Relaxed structures: R-3m RbTbSe2(0001) on P-3m1 ZrS2(0001)

6 cells of RbTbSe2(0001) on 8 of ZrS2(0001), with [1-100] along [11-20]; the film is strained by +0.8% and +0.8% in the plane and −0.8% along its normal. The learned potential PET-MAD placed the film on the substrate, for up to three pairs of terminations. DFT then relaxed up to 6 Å on each side of the interface, with the rest of the substrate held and the rest of the film rigid, and the same atoms of each slab alone.

The interface (18 Rb, 64 S, 36 Se, 18 Tb and 32 Zr atoms), relaxed in r2SCAN+rVV10:
168
Lattice="7.3558 0 0 0 12.7406 0 0 0 60.48" pbc="T T F"
S 1.838 1.054 7.149
S 5.516 1.054 7.149
S 3.677 4.239 7.149
S 7.355 4.239 7.149
S 1.838 7.425 7.149
S 5.516 7.425 7.149
S 3.677 10.61 7.149
S 7.355 10.61 7.149
Zr 1.835 3.173 8.588
Zr 5.513 3.173 8.588
Zr 3.674 6.358 8.588
Zr 7.352 6.358 8.588
Zr 1.835 9.543 8.588
Zr 5.513 9.543 8.588
Zr 3.674 12.728 8.588
Zr 7.352 12.728 8.588
S 0 2.119 10.021
S 3.678 2.119 10.021
S 1.839 5.305 10.021
S 5.517 5.305 10.021
S 0 8.49 10.021
S 3.678 8.49 10.021
S 1.839 11.675 10.021
S 5.517 11.675 10.021
S 1.839 1.062 12.943
S 5.517 1.062 12.943
S 0 4.247 12.943
S 3.678 4.247 12.943
S 1.839 7.432 12.943
S 5.517 7.432 12.943
S 0 10.617 12.943
S 3.678 10.617 12.943
Zr 0 0 14.384
Zr 3.678 0 14.384
Zr 1.839 3.185 14.384
Zr 5.517 3.185 14.384
Zr 0 6.37 14.384
Zr 3.678 6.37 14.384
Zr 1.839 9.555 14.384
Zr 5.517 9.555 14.384
S 0 2.123 15.825
S 3.678 2.123 15.825
S 1.839 5.309 15.825
S 5.517 5.309 15.825
S 0 8.494 15.825
S 3.678 8.494 15.825
S 1.839 11.679 15.825
S 5.517 11.679 15.825
S 1.839 1.062 18.8
S 5.517 1.062 18.8
S 0 4.247 18.8
S 3.678 4.247 18.8
S 1.839 7.432 18.8
S 5.517 7.432 18.8
S 0 10.617 18.8
S 3.678 10.617 18.8
Zr 0 0 20.241
Zr 3.678 0 20.241
Zr 1.839 3.185 20.241
Zr 5.517 3.185 20.241
Zr 0 6.37 20.241
Zr 3.678 6.37 20.241
Zr 1.839 9.555 20.241
Zr 5.517 9.555 20.241
S 0 2.123 21.681
S 3.678 2.123 21.681
S 1.839 5.309 21.681
S 5.517 5.309 21.681
S 0 8.494 21.681
S 3.678 8.494 21.681
S 1.839 11.679 21.681
S 5.517 11.679 21.681
S 1.835 1.079 24.634
S 5.526 1.088 24.643
S 7.35 4.239 24.646
S 1.848 7.421 24.609
S 5.519 7.423 24.611
S 0.007 10.649 24.604
S 3.691 10.635 24.585
S 3.689 4.236 24.657
Zr 3.683 0.01 26.03
Zr 0.005 6.383 26.048
Zr 1.851 9.573 26.008
Zr 5.527 9.573 26.012
Zr 0.001 0.024 26.084
Zr 1.832 3.196 26.082
Zr 5.529 3.197 26.112
Zr 3.683 6.381 26.057
S 1.834 5.343 27.53
S 0.027 8.527 27.472
S 3.687 8.528 27.501
S 1.847 11.676 27.502
S 5.509 11.676 27.524
S 0.01 2.135 27.56
S 3.674 2.116 27.561
S 5.521 5.351 27.56
Rb 3.401 4.228 30.311
Rb 5.788 8.328 30.278
Rb 3.417 12.539 30.329
Se 4.599 2.003 32.562
Se 0.926 4.131 32.576
Se 4.612 6.272 32.621
Se 0.894 8.366 32.608
Se 4.617 10.457 32.61
Se 0.928 12.607 32.576
Tb 2.141 1.999 34.082
Tb 5.848 4.117 34.075
Tb 2.134 6.251 34.086
Tb 2.137 10.485 34.08
Tb 5.848 12.619 34.07
Tb 5.841 8.369 34.195
Se 7.053 1.997 35.661
Se 3.386 4.118 35.66
Se 7.061 6.223 35.694
Se 3.364 8.369 35.691
Se 7.063 10.514 35.691
Se 3.388 12.617 35.656
Rb 4.606 1.998 38.035
Rb 0.929 4.121 38.035
Rb 4.606 6.245 38.035
Rb 0.929 8.368 38.035
Rb 4.606 10.492 38.035
Rb 0.929 12.615 38.035
Se 2.155 1.998 40.4
Se 5.832 4.121 40.4
Se 2.155 6.245 40.4
Se 5.832 8.368 40.4
Se 2.155 10.492 40.4
Se 5.832 12.615 40.4
Tb 7.058 1.998 41.952
Tb 3.381 4.121 41.952
Tb 7.058 6.245 41.952
Tb 3.381 8.368 41.952
Tb 7.058 10.492 41.952
Tb 3.381 12.615 41.952
Se 4.606 1.998 43.504
Se 0.929 4.121 43.504
Se 4.606 6.245 43.504
Se 0.929 8.368 43.504
Se 4.606 10.492 43.504
Se 0.929 12.615 43.504
Rb 2.155 1.998 45.869
Rb 5.832 4.121 45.869
Rb 2.155 6.245 45.869
Rb 5.832 8.368 45.869
Rb 2.155 10.492 45.869
Rb 5.832 12.615 45.869
Se 7.058 1.998 48.235
Se 3.381 4.121 48.235
Se 7.058 6.245 48.235
Se 3.381 8.368 48.235
Se 7.058 10.492 48.235
Se 3.381 12.615 48.235
Tb 4.629 1.996 49.778
Tb 0.907 4.117 49.795
Tb 4.629 6.242 49.778
Tb 0.907 8.364 49.795
Tb 4.629 10.489 49.778
Tb 0.907 12.611 49.795
Se 2.151 1.995 51.327
Se 5.843 4.12 51.319
Se 2.151 6.242 51.327
Se 5.843 8.366 51.319
Se 2.151 10.489 51.327
Se 5.843 12.613 51.319
Rb 3.396 4.116 53.421
Rb 3.396 8.363 53.421
Rb 3.396 12.609 53.421

The strained slab of R-3m RbTbSe2(0001) alone (18 Rb, 36 Se and 18 Tb atoms), relaxed in r2SCAN+rVV10:
72
Lattice="7.3558 0 0 0 12.7406 0 0 0 38.4" pbc="T T F"
Rb 5.982 8.369 7.72
Rb 3.333 4.233 7.822
Rb 3.333 12.509 7.822
Se 4.593 2 9.81
Se 0.902 4.136 9.85
Se 0.902 12.605 9.85
Se 4.628 6.296 9.866
Se 0.935 8.371 9.891
Se 4.629 10.445 9.865
Tb 2.122 2 11.394
Tb 5.844 4.123 11.381
Tb 2.139 6.253 11.397
Tb 2.139 10.488 11.396
Tb 5.844 12.618 11.381
Tb 5.857 8.371 11.518
Se 7.04 2 12.942
Se 3.387 4.121 12.935
Se 3.387 12.621 12.935
Se 7.062 6.223 12.979
Se 3.374 8.371 12.977
Se 7.062 10.518 12.979
Rb 4.607 2 15.335
Rb 0.929 4.123 15.335
Rb 4.607 6.247 15.335
Rb 0.929 8.37 15.335
Rb 4.607 10.494 15.335
Rb 0.929 12.617 15.335
Se 2.155 2 17.7
Se 5.833 4.123 17.7
Se 2.155 6.247 17.7
Se 5.833 8.37 17.7
Se 2.155 10.494 17.7
Se 5.833 12.617 17.7
Tb 7.059 2 19.252
Tb 3.381 4.123 19.252
Tb 7.059 6.247 19.252
Tb 3.381 8.37 19.252
Tb 7.059 10.494 19.252
Tb 3.381 12.617 19.252
Se 4.607 2 20.804
Se 0.929 4.123 20.804
Se 4.607 6.247 20.804
Se 0.929 8.37 20.804
Se 4.607 10.494 20.804
Se 0.929 12.617 20.804
Rb 2.155 2 23.169
Rb 5.833 4.123 23.169
Rb 2.155 6.247 23.169
Rb 5.833 8.37 23.169
Rb 2.155 10.494 23.169
Rb 5.833 12.617 23.169
Se 7.059 2 25.535
Se 3.381 4.123 25.535
Se 7.059 6.247 25.535
Se 3.381 8.37 25.535
Se 7.059 10.494 25.535
Se 3.381 12.617 25.535
Tb 4.629 1.998 27.078
Tb 0.907 4.119 27.095
Tb 4.629 6.244 27.078
Tb 0.907 8.366 27.095
Tb 4.629 10.491 27.078
Tb 0.907 12.613 27.095
Se 2.151 1.997 28.626
Se 5.844 4.122 28.619
Se 2.151 6.244 28.626
Se 5.844 8.368 28.619
Se 2.151 10.491 28.626
Se 5.844 12.615 28.619
Rb 3.396 4.118 30.721
Rb 3.396 8.365 30.721
Rb 3.396 12.611 30.721
